Relaxed structures: Im-3m Li(100) on Fm-3m Ag(100)

9 cells of Li(100) on 13 of Ag(100), with [010] along [015]; the film is strained by −0.1% and −0.1% in the plane and +0.3% along its normal. The learned potential PET-MAD placed the film on the substrate, for up to three pairs of terminations. DFT then relaxed up to 6 Å on each side of the interface, with the rest of the substrate held and the rest of the film rigid, and the same atoms of each slab alone.

The interface (Ag78Li63), relaxed in r2SCAN+rVV10:
141
Lattice="-8.6606 -5.7737 0 5.7737 -8.6606 0 0 0 35.84" pbc="T T F"
Ag -1.446 -12.989 6.918
Ag -4.333 -10.102 6.918
Ag -1.446 -10.102 6.918
Ag 1.441 -10.102 6.918
Ag -7.22 -7.216 6.918
Ag -4.333 -7.216 6.918
Ag -1.446 -7.216 6.918
Ag 1.441 -7.216 6.918
Ag 4.328 -7.216 6.918
Ag -4.333 -4.329 6.918
Ag -1.446 -4.329 6.918
Ag 1.441 -4.329 6.918
Ag -1.446 -1.442 6.918
Ag -2.889 -11.548 8.925
Ag -0.002 -11.548 8.925
Ag -5.776 -8.661 8.925
Ag -2.889 -8.661 8.925
Ag -0.002 -8.661 8.925
Ag 2.885 -8.661 8.925
Ag -5.775 -5.774 8.925
Ag -2.889 -5.774 8.925
Ag -0.002 -5.774 8.925
Ag 2.885 -5.774 8.925
Ag -2.889 -2.887 8.925
Ag -0.002 -2.887 8.925
Ag -0.002 0 8.925
Ag -1.443 -12.989 10.971
Ag -4.33 -10.102 10.971
Ag -1.443 -10.102 10.971
Ag 1.444 -10.102 10.971
Ag -7.216 -7.215 10.971
Ag -4.33 -7.216 10.971
Ag -1.443 -7.215 10.971
Ag 1.444 -7.215 10.971
Ag 4.331 -7.215 10.971
Ag -4.33 -4.329 10.971
Ag -1.443 -4.329 10.971
Ag 1.444 -4.329 10.971
Ag -1.443 -1.442 10.971
Ag -2.885 -11.547 13.013
Ag 0 -11.543 13.011
Ag -5.771 -8.662 13.012
Ag -2.886 -8.661 13.013
Ag -0.002 -8.66 13.008
Ag 2.889 -8.662 13.008
Ag -5.774 -5.773 13.013
Ag -2.883 -5.771 13.01
Ag 0 -5.768 13.005
Ag 2.892 -5.771 13.006
Ag -2.885 -2.884 13.012
Ag 0.001 -2.884 13.014
Ag -0.002 0 13.013
Ag -1.445 -12.983 15.029
Ag -4.321 -10.116 15.047
Ag -1.447 -10.093 15.049
Ag 1.441 -10.088 15.029
Ag -7.221 -7.221 15.033
Ag -4.324 -7.222 15.029
Ag -1.428 -7.21 15.025
Ag 1.444 -7.212 15.014
Ag 4.317 -7.218 15.03
Ag -4.322 -4.327 15.025
Ag -1.431 -4.323 15.045
Ag 1.448 -4.344 15.026
Ag -1.453 -1.449 15.051
Ag 0.003 -11.527 17.037
Ag -5.773 -8.692 17.034
Ag 5.755 -8.657 17.032
Ag -5.761 -5.77 17.041
Ag -2.854 -5.772 17.042
Ag -2.902 -11.572 17.083
Ag -2.872 -8.633 17.07
Ag 0.016 -8.622 17.084
Ag 2.853 -8.637 17.084
Ag 0.032 -5.783 17.093
Ag 2.87 -5.801 17.094
Ag -2.915 -2.878 17.074
Ag 0.023 -2.909 17.079
Li -1.423 -13.014 18.827
Li -4.345 -10.139 18.808
Li -1.432 -10.055 18.774
Li -7.19 -7.211 18.792
Li -4.331 -7.214 18.816
Li -4.328 -4.34 18.849
Li -1.406 -4.339 18.834
Li -1.498 -1.425 18.755
Li 1.364 -10.102 19.043
Li 1.456 -7.217 19.048
Li 4.352 -7.283 19.066
Li -1.429 -7.15 19.065
Li 1.5 -4.327 19.092
Li -2.345 -11.406 20.92
Li -5.777 -5.817 20.89
Li -0.116 -2.201 20.917
Li -3.382 -8.754 20.975
Li -2.77 -3.242 20.979
Li 3.075 -9.197 21.435
Li -0.665 -8.889 21.475
Li 3.641 -5.564 21.545
Li -0.25 -4.872 21.61
Li -6.158 -8.499 21.744
Li -3.045 -6.066 21.699
Li -2.661 -13.993 21.824
Li 0.352 -11.775 21.777
Li 1.368 -7.092 21.998
Li -1.936 -11.526 23.685
Li 0.951 -9.601 23.685
Li -3.86 -8.639 23.685
Li 3.838 -7.677 23.685
Li -0.973 -6.715 23.685
Li -5.785 -5.752 23.685
Li 1.913 -4.79 23.685
Li -2.898 -3.828 23.685
Li -0.011 -1.903 23.685
Li -2.419 -13.929 25.375
Li 0.468 -12.004 25.375
Li -4.344 -11.042 25.375
Li 3.355 -10.08 25.375
Li -1.457 -9.117 25.375
Li -6.268 -8.155 25.375
Li 1.43 -7.193 25.375
Li -3.381 -6.231 25.375
Li -0.495 -4.306 25.375
Li -1.939 -11.518 27.057
Li 0.948 -9.593 27.057
Li -3.863 -8.631 27.057
Li 3.835 -7.668 27.057
Li -0.976 -6.706 27.057
Li -5.788 -5.744 27.057
Li 1.91 -4.782 27.057
Li -2.901 -3.819 27.057
Li -0.014 -1.895 27.057
Li -2.424 -13.922 28.911
Li 0.463 -11.997 28.911
Li -4.348 -11.035 28.911
Li 3.35 -10.073 28.911
Li -1.461 -9.11 28.911
Li -6.273 -8.148 28.911
Li 1.425 -7.186 28.911
Li -3.386 -6.224 28.911
Li -0.499 -4.299 28.911

The strained slab of Im-3m Li(100) alone (Li63), relaxed in r2SCAN+rVV10:
63
Lattice="-8.6606 -5.7737 0 5.7737 -8.6606 0 0 0 24" pbc="T T F"
Li -2.416 -13.915 6.71
Li 0.471 -11.99 6.71
Li -4.341 -11.028 6.71
Li 3.358 -10.066 6.71
Li -1.454 -9.103 6.71
Li -6.265 -8.141 6.71
Li 1.433 -7.179 6.71
Li -3.379 -6.216 6.71
Li -0.492 -4.292 6.71
Li -1.934 -11.511 8.585
Li 0.953 -9.586 8.585
Li -3.858 -8.624 8.585
Li 3.84 -7.662 8.585
Li -0.971 -6.7 8.585
Li -5.783 -5.737 8.585
Li 1.915 -4.775 8.585
Li -2.896 -3.813 8.585
Li -0.009 -1.888 8.585
Li -2.413 -13.919 10.342
Li 0.474 -11.995 10.342
Li -4.338 -11.033 10.342
Li 3.361 -10.07 10.342
Li -1.451 -9.108 10.342
Li -6.262 -8.146 10.342
Li 1.436 -7.183 10.342
Li -3.376 -6.221 10.342
Li -0.489 -4.297 10.342
Li -1.931 -11.516 12.001
Li 0.956 -9.592 12.001
Li -3.855 -8.629 12.001
Li 3.843 -7.667 12.001
Li -0.968 -6.705 12.001
Li -5.78 -5.743 12.001
Li 1.919 -4.78 12.001
Li -2.893 -3.818 12.001
Li -0.006 -1.893 12.001
Li -2.414 -13.919 13.69
Li 0.473 -11.995 13.69
Li -4.339 -11.032 13.69
Li 3.36 -10.07 13.69
Li -1.452 -9.108 13.69
Li -6.263 -8.146 13.69
Li 1.435 -7.183 13.69
Li -3.376 -6.221 13.69
Li -0.49 -4.296 13.69
Li -1.934 -11.508 15.373
Li 0.953 -9.584 15.373
Li -3.858 -8.621 15.373
Li 3.84 -7.659 15.373
Li -0.971 -6.697 15.373
Li -5.783 -5.734 15.373
Li 1.915 -4.772 15.373
Li -2.896 -3.81 15.373
Li -0.009 -1.885 15.373
Li -2.419 -13.912 17.227
Li 0.468 -11.988 17.227
Li -4.343 -11.025 17.227
Li 3.355 -10.063 17.227
Li -1.456 -9.101 17.227
Li -6.268 -8.139 17.227
Li 1.431 -7.176 17.227
Li -3.381 -6.214 17.227
Li -0.494 -4.289 17.227
